Relaxed structures from a DFT study of these cases:
- HfCl4 adsorbed on a full inhibitor layer of pivalic acid (bound by tBuCOOH + NH2* → C5H9O2* + NH3; 3.4 per nm²) on amorphous Si3N4 with 4.3 NH2 and 4.3 NH per nm²
- the reaction N-H* + HfCl4 → N-HfCl3* + HCl at a full inhibitor layer of pivalic acid (bound by tBuCOOH + NH2* → C5H9O2* + NH3; 3.4 per nm²) on amorphous Si3N4 with 4.3 NH2 and 4.3 NH per nm²
- the reaction [C5H9O2]* + HfCl4 → Cl* + [C5H9O2]HfCl3 at a full inhibitor layer of pivalic acid (bound by tBuCOOH + NH2* → C5H9O2* + NH3; 3.4 per nm²) on amorphous Si3N4 with 4.3 NH2 and 4.3 NH per nm²
- HfCl4 adsorbed on a full inhibitor layer of pivalic acid (bound by tBuCOOH + NH2* → C5H9O2* + NH3; 3.4 per nm²), less one molecule per cell, on amorphous Si3N4 with 4.3 NH2 and 4.3 NH per nm²
- the reaction N-H* + HfCl4 → N-HfCl3* + HCl at a full inhibitor layer of pivalic acid (bound by tBuCOOH + NH2* → C5H9O2* + NH3; 3.4 per nm²), less one molecule per cell, on amorphous Si3N4 with 4.3 NH2 and 4.3 NH per nm²
- the reaction [C5H9O2]* + HfCl4 → Cl* + [C5H9O2]HfCl3 at a full inhibitor layer of pivalic acid (bound by tBuCOOH + NH2* → C5H9O2* + NH3; 3.4 per nm²), less one molecule per cell, on amorphous Si3N4 with 4.3 NH2 and 4.3 NH per nm²

They can include metastable forms and reference structures, such as a clean host or a free molecule. Learned potentials proposed many of the starting structures, and made any amorphous part.

A slab (C15H49N43O6Si31), relaxed in r2SCAN+rVV10 with the first 39 atoms held:
144
Lattice="10.7284 0 0 0.5929 10.8538 0 0 0 27.5" pbc="T T F"
H 2.188 4.547 6
H 5.754 2.33 6.18
H 10.494 4.261 6.169
H 3.997 7.335 6.398
H 6.981 8.052 6.417
H 3.483 2.948 6.589
H 6.258 10.457 6.727
H 5.228 4.859 6.786
Si 1.007 4.577 6.898
H 1.956 8.568 7.009
H 10.335 1.802 7.178
N 3.734 6.919 7.282
Si 5.192 1.868 7.478
N 3.711 2.662 7.536
N 8.811 6.255 7.483
H 2.967 10.382 7.474
N 5.474 0.144 7.553
H 8.732 0.884 7.605
H 11.187 8.916 7.608
N 0.959 6.191 7.706
Si 7.428 7.49 7.714
N 8.138 0.096 7.828
Si 4.791 5.75 7.882
Si 2.231 7.385 7.867
N 10.335 8.554 8.019
N 1.193 3.546 8.275
Si 10.277 6.88 8.401
N 3.258 10.443 8.433
Si 10.619 2.415 8.501
N 6.178 6.616 8.522
Si 6.697 0.455 8.707
N 6.376 2.136 8.839
Si 2.889 3.427 8.774
Si 9.291 9.658 8.783
Si 8.696 4.95 8.914
N 7.897 8.588 8.904
N 9.094 3.269 8.985
N 3.942 4.813 9.137
N 2.371 7.853 9.543
N 0.546 1.139 9.55
Si 2.265 0.797 9.615
Si 3.483 9.261 9.634
Si 7.496 3.03 9.841
N 9.805 5.957 9.783
N 7.269 4.74 9.881
N 3.069 2.27 10.01
N 4.98 8.638 10.027
Si 6.638 8.92 10.034
Si 6.42 6.194 10.215
N 7.095 10.534 10.338
N 9.638 10.546 10.301
Si 3.923 5.088 10.827
N 3.433 10.563 10.806
Si 10.523 0.276 10.881
Si 1.962 7.071 11.108
N 7.028 7.591 11.091
N 5.009 6.281 11.238
N 2.301 5.343 11.299
Si 10.038 5.753 11.444
N 7.787 2.474 11.466
Si 8.419 10.357 11.496
Si 3.651 2.446 11.637
N 4.638 3.787 11.615
Si 4.706 7.934 11.631
N 0.967 9.688 11.58
N 11.105 7.063 11.748
N 10.533 4.125 11.837
N 3.037 7.992 12.142
N 4.738 1.264 12.243
N 10.486 1.371 12.247
Si 9.424 2.778 12.285
N 8.959 8.876 12.325
Si 4.383 10.702 12.262
Si 1.449 4.241 12.357
Si 10.637 8.588 12.411
H 4.963 4.082 12.529
N 8.69 5.999 12.462
Si 7.956 7.511 12.486
Si 6.444 1.785 12.563
N 2.208 2.696 12.612
N 5.278 9.266 12.621
Si 2.14 9.365 12.817
N 7.383 0.396 12.884
Si 1.264 1.362 13.216
H 8.649 5.366 13.255
N 2.939 10.827 13.303
H 5.485 9.107 13.6
H 7.898 10.699 13.727
N 0.864 8.824 13.844
N 6.216 2.801 13.913
N 9.027 3.266 13.899
O 1.339 4.888 13.934
O 7.092 7.546 13.949
H 6.822 3.582 14.108
H 5.301 2.892 14.328
O 3.55 4.986 14.296
H 9.862 3.531 14.411
H 8.514 2.603 14.467
H 0.934 8.126 14.565
O 0.647 1.577 14.747
C 2.415 5.032 14.725
H 9.061 0.788 15.022
C 7.82 7.457 15.082
O 9.031 7.489 15.072
H 10.098 9.965 15.282
H 5.032 7.546 15.425
H 6.166 5.352 15.568
C 9.271 0.046 15.789
C 0.932 0.939 15.916
H 0.706 6.931 15.953
H 2.432 7.415 15.975
H 10.743 4.604 16.066
H 5.761 9.014 16.114
C 2.08 5.265 16.197
C 5.637 7.936 16.247
O 2.055 0.832 16.33
H 7.761 5.186 16.345
C 6.99 7.227 16.329
C 6.797 5.698 16.39
C 1.686 6.734 16.392
H 8.964 10.761 16.395
H 1.171 3.335 16.522
C 0.917 4.385 16.637
C 10.418 0.489 16.696
H 4.134 5.61 16.772
H 9.612 2.513 16.911
H 3.646 3.918 16.875
C 3.316 4.947 17.033
H 1.054 9.351 17.043
H 5.085 7.785 17.177
H 6.311 5.428 17.329
C 9.949 1.687 17.54
H 1.609 6.939 17.463
C 7.779 7.697 17.549
H 7.975 8.77 17.501
H 8.738 7.183 17.616
C 0.689 10.199 17.623
H 0.703 4.57 17.693
H 3.082 5.078 18.092
H 9.106 1.367 18.158
H 10.741 2.048 18.198
H 10.549 9.871 18.199
H 1.477 10.507 18.311
H 7.205 7.493 18.455

A slab (C15H49N43O6Si31), relaxed in r2SCAN+rVV10 with the first 39 atoms held:
144
Lattice="10.7284 0 0 0.5929 10.8538 0 0 0 27.5" pbc="T T F"
H 2.188 4.547 6
H 5.754 2.33 6.18
H 10.494 4.261 6.169
H 3.997 7.335 6.398
H 6.981 8.052 6.417
H 3.483 2.948 6.589
H 6.258 10.457 6.727
H 5.228 4.859 6.786
Si 1.007 4.577 6.898
H 1.956 8.568 7.009
H 10.335 1.802 7.178
N 3.734 6.919 7.282
Si 5.192 1.868 7.478
N 3.711 2.662 7.536
N 8.811 6.255 7.483
H 2.967 10.382 7.474
N 5.474 0.144 7.553
H 8.732 0.884 7.605
H 11.187 8.916 7.608
N 0.959 6.191 7.706
Si 7.428 7.49 7.714
N 8.138 0.096 7.828
Si 4.791 5.75 7.882
Si 2.231 7.385 7.867
N 10.335 8.554 8.019
N 1.193 3.546 8.275
Si 10.277 6.88 8.401
N 3.258 10.443 8.433
Si 10.619 2.415 8.501
N 6.178 6.616 8.522
Si 6.697 0.455 8.707
N 6.376 2.136 8.839
Si 2.889 3.427 8.774
Si 9.291 9.658 8.783
Si 8.696 4.95 8.914
N 7.897 8.588 8.904
N 9.094 3.269 8.985
N 3.942 4.813 9.137
N 2.371 7.853 9.543
Si 2.269 0.799 9.613
N 0.548 1.141 9.552
Si 3.483 9.262 9.634
Si 7.497 3.028 9.845
N 9.803 5.959 9.784
N 7.27 4.738 9.883
N 3.081 2.266 10.002
N 4.98 8.64 10.028
Si 6.639 8.918 10.034
Si 6.418 6.192 10.213
N 7.096 10.532 10.34
N 9.64 10.546 10.303
Si 3.924 5.09 10.83
N 3.433 10.565 10.805
Si 10.528 0.27 10.88
Si 1.96 7.072 11.11
N 7.033 7.585 11.083
N 5.007 6.285 11.236
N 2.3 5.344 11.304
Si 10.034 5.748 11.445
N 7.795 2.467 11.47
Si 8.421 10.355 11.498
Si 3.67 2.449 11.626
N 4.649 3.792 11.608
Si 4.7 7.935 11.631
N 0.967 9.679 11.573
N 10.523 4.117 11.827
N 11.102 7.059 11.751
N 3.033 7.994 12.144
N 4.749 1.263 12.237
N 10.501 1.359 12.254
Si 9.434 2.764 12.288
N 8.952 8.87 12.326
Si 4.39 10.701 12.256
Si 1.442 4.237 12.351
Si 10.63 8.587 12.409
H 5.025 4.056 12.515
N 8.694 6 12.474
Si 7.947 7.507 12.486
Si 6.455 1.781 12.573
N 2.22 2.704 12.579
N 5.282 9.264 12.618
Si 2.134 9.365 12.816
N 7.403 0.395 12.895
Si 1.291 1.374 13.186
H 8.625 5.364 13.261
N 2.946 10.822 13.299
H 5.472 9.101 13.599
H 7.899 10.682 13.725
N 0.848 8.837 13.844
N 6.2 2.826 13.886
N 9.06 3.186 13.929
O 1.259 4.853 13.931
O 7.051 7.525 13.928
H 6.918 3.437 14.24
H 5.344 2.809 14.418
H 9.873 3.582 14.391
O 3.421 5.207 14.409
H 8.737 2.413 14.5
H 0.915 8.134 14.562
O 0.756 1.588 14.759
C 2.269 5.128 14.774
C 7.727 7.409 15.089
O 8.936 7.463 15.138
H 4.921 7.509 15.326
H 5.983 5.322 15.393
C 1.591 1.512 15.819
O 2.743 1.871 15.766
H 10.415 5.155 15.937
H 2.511 7.43 16.041
H 0.73 7.237 16.095
H 5.644 8.938 16.108
H 1.601 9.789 16.05
H 9.749 0.429 16.154
H 7.552 5.059 16.202
C 1.828 5.355 16.226
C 6.602 5.599 16.248
C 5.5 7.857 16.184
H 0.499 3.63 16.329
C 6.838 7.122 16.284
C 0.482 4.7 16.53
C 1.683 6.865 16.475
C 0.954 0.869 17.045
C 10.155 0.945 17.025
H 9.803 1.979 17.015
H 3.14 3.769 16.955
H 3.851 5.385 16.98
C 1.975 10.246 16.967
H 3.063 10.154 16.991
C 2.934 4.822 17.142
H 4.911 7.666 17.084
H 6.083 5.292 17.158
H 10.967 4.844 17.586
H 1.685 7.046 17.553
H 8.533 6.983 17.632
C 7.581 7.509 17.561
H 7.786 8.581 17.587
H 1.556 9.707 17.82
H 9.761 0.465 17.924
H 2.628 4.946 18.183
C 1.52 1.503 18.315
H 2.609 1.48 18.306
H 1.201 2.541 18.418
H 6.971 7.253 18.429
H 1.164 0.95 19.187

A slab (C15H49N43O6Si31), relaxed in r2SCAN+rVV10 with the first 39 atoms held:
144
Lattice="10.7284 0 0 0.5929 10.8538 0 0 0 27.5" pbc="T T F"
H 2.188 4.547 6
H 5.754 2.33 6.18
H 10.494 4.261 6.169
H 3.997 7.335 6.398
H 6.981 8.052 6.417
H 3.483 2.948 6.589
H 6.258 10.457 6.727
H 5.228 4.859 6.786
Si 1.007 4.577 6.898
H 1.956 8.568 7.009
H 10.335 1.802 7.178
N 3.734 6.919 7.282
Si 5.192 1.868 7.478
N 3.711 2.662 7.536
N 8.811 6.255 7.483
H 2.967 10.382 7.474
N 5.474 0.144 7.553
H 8.732 0.884 7.605
H 11.187 8.916 7.608
N 0.959 6.191 7.706
Si 7.428 7.49 7.714
N 8.138 0.096 7.828
Si 4.791 5.75 7.882
Si 2.231 7.385 7.867
N 10.335 8.554 8.019
N 1.193 3.546 8.275
Si 10.277 6.88 8.401
N 3.258 10.443 8.433
Si 10.619 2.415 8.501
N 6.178 6.616 8.522
Si 6.697 0.455 8.707
N 6.376 2.136 8.839
Si 2.889 3.427 8.774
Si 9.291 9.658 8.783
Si 8.696 4.95 8.914
N 7.897 8.588 8.904
N 9.094 3.269 8.985
N 3.942 4.813 9.137
N 2.371 7.853 9.543
Si 2.265 0.796 9.613
N 0.545 1.141 9.552
Si 3.483 9.262 9.634
Si 7.495 3.029 9.85
N 9.8 5.956 9.794
N 7.275 4.742 9.893
N 3.085 2.258 9.992
N 4.976 8.636 10.026
Si 6.636 8.917 10.035
Si 6.416 6.194 10.213
N 7.094 10.531 10.338
N 9.637 10.544 10.304
Si 3.932 5.083 10.826
N 3.424 10.562 10.808
Si 10.52 0.281 10.882
Si 1.964 7.065 11.099
N 7.035 7.583 11.083
N 5.006 6.284 11.238
N 2.304 5.34 11.279
N 7.792 2.473 11.475
Si 10.033 5.759 11.466
Si 8.414 10.362 11.499
Si 3.678 2.442 11.611
N 4.676 3.774 11.574
Si 4.692 7.933 11.632
N 0.96 9.692 11.586
N 11.107 7.068 11.734
N 10.534 4.136 11.874
N 3.023 7.989 12.147
N 4.742 1.257 12.243
N 10.492 1.369 12.252
Si 9.427 2.775 12.306
Si 1.468 4.239 12.345
N 8.949 8.873 12.327
Si 4.376 10.702 12.263
Si 10.624 8.588 12.386
H 4.989 4.061 12.497
Si 7.927 7.519 12.502
Si 6.448 1.793 12.586
N 2.222 2.693 12.553
N 8.744 6.054 12.558
N 5.264 9.266 12.61
Si 2.123 9.361 12.824
N 7.392 0.399 12.893
Si 1.284 1.381 13.178
H 8.518 5.333 13.239
N 2.927 10.82 13.309
H 5.551 9.126 13.568
H 7.916 10.698 13.733
N 0.824 8.81 13.849
N 6.192 2.798 13.931
N 9.021 3.234 13.911
O 1.473 4.912 13.923
O 7.071 7.695 13.933
O 3.714 4.982 14.023
H 6.759 3.601 14.164
H 5.27 2.845 14.34
H 9.808 3.6 14.432
H 8.517 2.578 14.493
C 2.637 5.157 14.549
H 0.906 8.07 14.53
O 0.728 1.645 14.734
O 7.142 5.798 15.135
C 7.131 7.001 15.093
H 2.673 7.812 15.307
H 6.652 9.791 15.344
H 9.007 8.885 15.432
H 4.212 6.996 15.573
C 1.526 1.61 15.819
O 2.697 1.902 15.778
H 0.458 6.361 15.781
C 3.192 7.098 15.945
C 2.53 5.711 15.968
H 5.295 8.891 16.042
H 1.16 10.001 16.113
H 9.551 0.95 16.185
C 6.345 9.157 16.176
C 7.24 7.92 16.307
C 8.712 8.374 16.352
H 0.652 4.784 16.532
H 4.407 4.788 16.54
C 1.089 5.783 16.458
H 9.377 7.522 16.505
H 2.998 3.807 16.938
C 3.375 4.825 16.894
C 10.042 1.425 17.034
H 9.867 2.502 16.974
H 3.22 7.505 16.959
C 1.593 10.425 17.023
C 0.807 1.099 17.061
H 6.423 9.754 17.087
H 2.654 10.17 17.057
H 8.85 9.068 17.185
H 1.053 6.245 17.448
H 5.852 6.804 17.549
C 6.891 7.137 17.569
H 7.523 6.255 17.668
H 3.366 5.253 17.9
H 1.098 9.977 17.889
H 9.576 1.062 17.953
H 2.539 1.486 18.31
C 1.466 1.679 18.311
H 1.315 2.759 18.371
H 7.033 7.773 18.446
H 1.026 1.225 19.201

A slab (C15Cl4H49HfN43O6Si31), relaxed in r2SCAN+rVV10 with the first 39 atoms held:
149
Lattice="10.7284 0 0 0.5929 10.8538 0 0 0 27.5" pbc="T T F"
H 2.188 4.547 6
H 5.754 2.33 6.18
H 10.494 4.261 6.169
H 3.997 7.335 6.398
H 6.981 8.052 6.417
H 3.483 2.948 6.589
H 6.258 10.457 6.727
H 5.228 4.859 6.786
Si 1.007 4.577 6.898
H 1.956 8.568 7.009
H 10.335 1.802 7.178
N 3.734 6.919 7.282
Si 5.192 1.868 7.478
N 3.711 2.662 7.536
N 8.811 6.255 7.483
H 2.967 10.382 7.474
N 5.474 0.144 7.553
H 8.732 0.884 7.605
H 11.187 8.916 7.608
N 0.959 6.191 7.706
Si 7.428 7.49 7.714
N 8.138 0.096 7.828
Si 4.791 5.75 7.882
Si 2.231 7.385 7.867
N 10.335 8.554 8.019
N 1.193 3.546 8.275
Si 10.277 6.88 8.401
N 3.258 10.443 8.433
Si 10.619 2.415 8.501
N 6.178 6.616 8.522
Si 6.697 0.455 8.707
N 6.376 2.136 8.839
Si 2.889 3.427 8.774
Si 9.291 9.658 8.783
Si 8.696 4.95 8.914
N 7.897 8.588 8.904
N 9.094 3.269 8.985
N 3.942 4.813 9.137
N 2.371 7.853 9.543
N 0.546 1.139 9.549
Si 2.267 0.806 9.615
Si 3.474 9.261 9.641
Si 7.494 3.033 9.831
N 9.799 5.967 9.78
N 7.273 4.742 9.887
N 3.064 2.283 10.029
N 4.981 8.658 10.006
Si 6.639 8.923 10.034
Si 6.416 6.194 10.209
N 7.111 10.535 10.33
N 9.662 10.51 10.305
Si 3.913 5.081 10.831
N 3.401 10.573 10.83
Si 10.531 0.273 10.882
Si 1.981 7.072 11.104
N 7.007 7.591 11.109
N 4.987 6.287 11.18
N 2.301 5.345 11.329
N 7.787 2.478 11.444
Si 10.056 5.776 11.438
Si 8.431 10.345 11.493
Si 4.736 7.927 11.61
N 0.998 9.725 11.642
Si 3.646 2.448 11.667
N 4.606 3.808 11.685
N 0.392 7.093 11.718
N 10.549 4.128 11.765
N 3.06 8.002 12.112
N 4.751 1.258 12.211
N 10.474 1.384 12.234
Si 9.419 2.816 12.244
Si 4.428 10.693 12.222
N 8.961 8.867 12.34
Si 1.427 4.241 12.378
Si 10.645 8.598 12.411
N 8.772 6.055 12.518
Si 7.94 7.513 12.523
Si 6.474 1.787 12.553
N 2.18 2.675 12.642
H 4.863 4.145 12.611
N 5.32 9.271 12.564
N 7.413 0.397 12.861
Si 2.172 9.318 12.866
H 8.559 5.263 13.128
Si 1.231 1.344 13.2
N 2.999 10.809 13.407
H 5.683 9.161 13.502
H 7.882 10.698 13.698
N 8.995 3.406 13.788
N 6.294 2.763 13.932
H 6.416 3.769 13.904
O 6.187 5.648 13.906
N 0.854 8.81 13.863
O 1.206 4.831 13.96
O 7.203 7.619 14.047
H 8.239 2.969 14.301
H 9.785 3.62 14.381
H 5.49 2.546 14.512
O 3.374 5.058 14.476
C 6.716 6.482 14.606
H 0.947 8.126 14.596
O 0.43 1.441 14.741
C 2.225 5.036 14.838
Cl 3.797 8.267 15.194
H 8.387 1.37 15.313
H 9.019 5.632 15.446
Cl 6.334 10.617 15.45
H 9.584 9.777 15.472
H 10.976 6.662 15.627
Cl 3.423 2.116 15.716
C 0.364 0.623 15.752
Hf 3.97 10.579 15.81
H 7.081 4.107 16.045
H 8.937 7.323 15.972
O 1.898 10.721 16.046
H 10.602 4.165 16.092
C 7.036 6.283 16.08
C 8.564 6.317 16.165
C 8.778 1.543 16.313
H 5.471 4.787 16.254
C 1.753 5.244 16.284
H 1.725 7.417 16.289
H 9.127 2.573 16.397
C 1.026 6.588 16.383
C 6.519 4.914 16.518
C 9.903 9.972 16.497
C 9.871 0.548 16.647
H 1.234 3.158 16.628
H 6.785 8.371 16.647
C 0.775 4.142 16.7
H 10.648 9.228 16.778
H 3.656 6.034 16.942
H 7.954 1.408 17.014
C 6.493 7.382 16.995
H 5.41 7.352 17.076
C 2.946 5.262 17.233
H 8.874 6.017 17.168
H 9.037 9.878 17.154
H 3.461 4.303 17.251
H 0.549 6.665 17.363
H 6.628 4.816 17.6
H 0.479 4.312 17.739
H 6.911 7.229 17.993
C 10.355 0.745 18.095
Cl 4.098 10.257 18.13
H 10.761 1.747 18.244
H 2.593 5.484 18.242
H 0.391 0.017 18.364
H 9.499 0.622 18.76

A slab (C15H49N43O6Si31), relaxed in r2SCAN+rVV10 with the first 39 atoms held:
144
Lattice="10.7284 0 0 0.5929 10.8538 0 0 0 27.5" pbc="T T F"
H 2.188 4.547 6
H 5.754 2.33 6.18
H 10.494 4.261 6.169
H 3.997 7.335 6.398
H 6.981 8.052 6.417
H 3.483 2.948 6.589
H 6.258 10.457 6.727
H 5.228 4.859 6.786
Si 1.007 4.577 6.898
H 1.956 8.568 7.009
H 10.335 1.802 7.178
N 3.734 6.919 7.282
Si 5.192 1.868 7.478
N 3.711 2.662 7.536
N 8.811 6.255 7.483
H 2.967 10.382 7.474
N 5.474 0.144 7.553
H 8.732 0.884 7.605
H 11.187 8.916 7.608
N 0.959 6.191 7.706
Si 7.428 7.49 7.714
N 8.138 0.096 7.828
Si 4.791 5.75 7.882
Si 2.231 7.385 7.867
N 10.335 8.554 8.019
N 1.193 3.546 8.275
Si 10.277 6.88 8.401
N 3.258 10.443 8.433
Si 10.619 2.415 8.501
N 6.178 6.616 8.522
Si 6.697 0.455 8.707
N 6.376 2.136 8.839
Si 2.889 3.427 8.774
Si 9.291 9.658 8.783
Si 8.696 4.95 8.914
N 7.897 8.588 8.904
N 9.094 3.269 8.985
N 3.942 4.813 9.137
N 2.371 7.853 9.543
Si 2.264 0.795 9.614
N 0.541 1.138 9.553
Si 3.487 9.261 9.633
Si 7.498 3.029 9.848
N 9.807 5.952 9.785
N 7.275 4.741 9.892
N 3.077 2.263 9.999
N 4.978 8.629 10.019
Si 6.635 8.92 10.034
Si 6.417 6.195 10.21
N 7.095 10.532 10.339
N 9.635 10.53 10.316
Si 3.93 5.09 10.829
N 3.426 10.562 10.806
Si 10.519 0.276 10.886
Si 1.968 7.072 11.101
N 7.038 7.584 11.08
N 5.011 6.286 11.239
N 2.304 5.346 11.294
Si 10.047 5.752 11.448
N 7.8 2.474 11.474
Si 8.411 10.36 11.512
Si 3.671 2.447 11.62
N 4.656 3.786 11.593
Si 4.707 7.938 11.638
N 0.956 9.693 11.599
N 11.106 7.068 11.73
N 10.536 4.129 11.858
N 3.034 7.996 12.141
N 4.742 1.264 12.241
N 10.497 1.369 12.255
Si 9.434 2.771 12.296
Si 4.382 10.704 12.26
Si 1.463 4.243 12.356
Si 10.629 8.583 12.403
N 8.946 8.868 12.367
H 5.011 4.053 12.509
N 8.742 6.034 12.517
Si 7.933 7.506 12.493
Si 6.45 1.785 12.579
N 2.222 2.702 12.574
N 5.273 9.275 12.601
Si 2.133 9.359 12.823
N 7.389 0.398 12.903
Si 1.288 1.377 13.184
H 8.532 5.311 13.196
N 2.932 10.822 13.302
H 5.704 9.247 13.518
H 7.798 10.667 13.713
N 6.189 2.838 13.884
N 9.044 3.207 13.929
O 1.387 4.881 13.944
O 7.066 7.423 13.927
N 0.856 8.776 13.853
H 6.87 3.503 14.211
O 3.606 5.076 14.224
H 5.318 2.84 14.391
H 9.863 3.554 14.418
H 8.648 2.46 14.489
H 1.002 7.987 14.466
C 2.49 5.086 14.691
O 0.74 1.606 14.753
C 7.101 8.136 15.058
O 6.918 9.335 15.073
H 7.966 5.433 15.389
H 6.238 5.602 15.709
H 9.525 7.363 15.736
C 1.565 1.518 15.818
O 2.73 1.827 15.764
H 3.093 7.349 15.849
H 10.777 5.311 16.046
H 1.301 9.866 16.031
C 7.234 5.831 16.093
H 1.335 7.369 16.125
H 9.627 0.719 16.206
C 2.218 5.365 16.174
C 7.419 7.332 16.307
C 2.272 6.885 16.401
H 0.78 3.763 16.469
C 0.853 4.841 16.611
C 8.901 7.645 16.588
H 4.301 5.178 16.746
H 3.41 3.652 16.818
H 9.048 8.709 16.782
H 2.813 10.058 16.941
C 1.742 10.268 16.945
C 3.343 4.724 16.996
H 7.368 5.31 17.044
C 0.891 0.929 17.052
C 10.111 1.179 17.068
H 9.876 2.247 17.067
H 5.496 7.595 17.285
H 2.424 7.082 17.466
H 9.236 7.073 17.457
C 6.548 7.832 17.461
H 6.64 8.911 17.579
H 0.699 5.054 17.672
H 1.289 9.768 17.805
H 9.684 0.745 17.975
H 3.148 4.897 18.057
H 2.634 1.319 18.281
C 1.556 1.476 18.313
H 1.371 2.546 18.43
H 6.855 7.345 18.388
H 1.153 0.963 19.189

A slab (C15Cl3H48HfN43O6Si31), relaxed in r2SCAN+rVV10 with the first 39 atoms held:
147
Lattice="10.7284 0 0 0.5929 10.8538 0 0 0 27.5" pbc="T T F"
H 2.188 4.547 6
H 5.754 2.33 6.18
H 10.494 4.261 6.169
H 3.997 7.335 6.398
H 6.981 8.052 6.417
H 3.483 2.948 6.589
H 6.258 10.457 6.727
H 5.228 4.859 6.786
Si 1.007 4.577 6.898
H 1.956 8.568 7.009
H 10.335 1.802 7.178
N 3.734 6.919 7.282
Si 5.192 1.868 7.478
N 3.711 2.662 7.536
N 8.811 6.255 7.483
H 2.967 10.382 7.474
N 5.474 0.144 7.553
H 8.732 0.884 7.605
H 11.187 8.916 7.608
N 0.959 6.191 7.706
Si 7.428 7.49 7.714
N 8.138 0.096 7.828
Si 4.791 5.75 7.882
Si 2.231 7.385 7.867
N 10.335 8.554 8.019
N 1.193 3.546 8.275
Si 10.277 6.88 8.401
N 3.258 10.443 8.433
Si 10.619 2.415 8.501
N 6.178 6.616 8.522
Si 6.697 0.455 8.707
N 6.376 2.136 8.839
Si 2.889 3.427 8.774
Si 9.291 9.658 8.783
Si 8.696 4.95 8.914
N 7.897 8.588 8.904
N 9.094 3.269 8.985
N 3.942 4.813 9.137
N 2.371 7.853 9.543
Si 2.259 0.795 9.611
N 0.538 1.151 9.575
Si 3.474 9.261 9.639
Si 7.51 3.029 9.837
N 9.82 5.933 9.783
N 7.277 4.741 9.901
N 3.081 2.26 9.98
N 4.975 8.65 10.033
Si 6.633 8.916 10.033
Si 6.411 6.2 10.212
N 7.096 10.529 10.34
N 9.636 10.56 10.322
Si 3.914 5.091 10.83
N 3.4 10.561 10.805
Si 10.533 0.268 10.907
Si 1.944 7.069 11.106
N 7.029 7.589 11.077
N 4.999 6.287 11.229
N 2.274 5.335 11.274
N 7.814 2.472 11.471
Si 10.016 5.746 11.46
Si 8.412 10.374 11.508
Si 3.633 2.455 11.601
N 4.65 3.787 11.624
Si 4.696 7.938 11.641
N 0.954 9.671 11.587
N 11.076 7.06 11.743
N 10.484 4.114 11.911
N 3.024 7.986 12.137
N 4.706 1.261 12.165
N 10.497 1.337 12.316
Si 9.431 2.719 12.316
Si 4.365 10.695 12.251
Si 1.439 4.247 12.371
Si 10.617 8.585 12.422
N 8.928 8.886 12.364
Si 6.361 1.842 12.496
N 2.187 2.698 12.527
N 8.715 6.049 12.523
Si 7.898 7.532 12.518
H 4.858 4.119 12.565
N 5.261 9.269 12.638
Si 2.128 9.349 12.83
N 7.279 0.416 12.91
H 8.174 5.277 12.891
Si 1.317 1.377 13.231
N 2.938 10.811 13.303
H 7.343 10.559 13.427
H 5.257 9.077 13.643
O 6.944 7.464 13.844
N 0.856 8.788 13.839
N 6.318 2.759 13.923
O 1.411 4.9 13.939
O 3.638 5.132 14.029
N 9.053 2.84 14.071
H 5.394 2.976 14.294
H 8.74 3.776 14.325
H 9.935 2.686 14.572
C 2.569 5.155 14.597
H 0.946 8.112 14.577
O 0.956 1.687 14.838
H 9.323 6.588 14.923
C 6.6 7.593 15.146
Hf 7.439 1.534 15.195
H 9.259 8.347 15.181
O 3.072 2.245 15.359
O 5.46 7.875 15.416
Cl 9.714 10.748 15.492
Cl 5.594 0.082 15.64
C 9.084 7.376 15.64
H 3.004 7.55 15.597
C 2.033 1.753 15.713
H 7.329 5.149 15.662
C 2.422 5.488 16.079
H 1.288 7.353 16.086
H 1.586 10.148 16.106
H 11.003 5.172 16.194
C 2.311 7.014 16.246
C 7.663 7.251 16.177
H 3.353 10.124 16.303
H 4.542 5.629 16.395
C 7.408 5.785 16.548
H 9.775 7.287 16.481
H 1.228 3.756 16.625
H 3.919 3.988 16.615
C 1.186 4.84 16.69
C 3.71 5.043 16.778
C 2.41 10.427 16.762
H 10.372 1.411 17.049
C 1.808 1.087 17.061
H 6.492 5.666 17.124
Cl 7.584 2.653 17.242
H 8.241 5.424 17.153
H 7.785 9.158 17.215
H 2.566 7.268 17.277
C 7.482 8.131 17.416
H 3.929 1.141 17.561
C 0.487 1.479 17.728
H 1.119 5.108 17.748
H 6.442 8.133 17.741
H 2.301 9.893 17.709
H 3.617 5.228 17.851
C 2.972 1.432 17.989
H 0.532 2.486 18.144
H 3.001 2.502 18.201
H 8.104 7.738 18.222
H 0.297 0.791 18.555
H 2.834 0.904 18.935
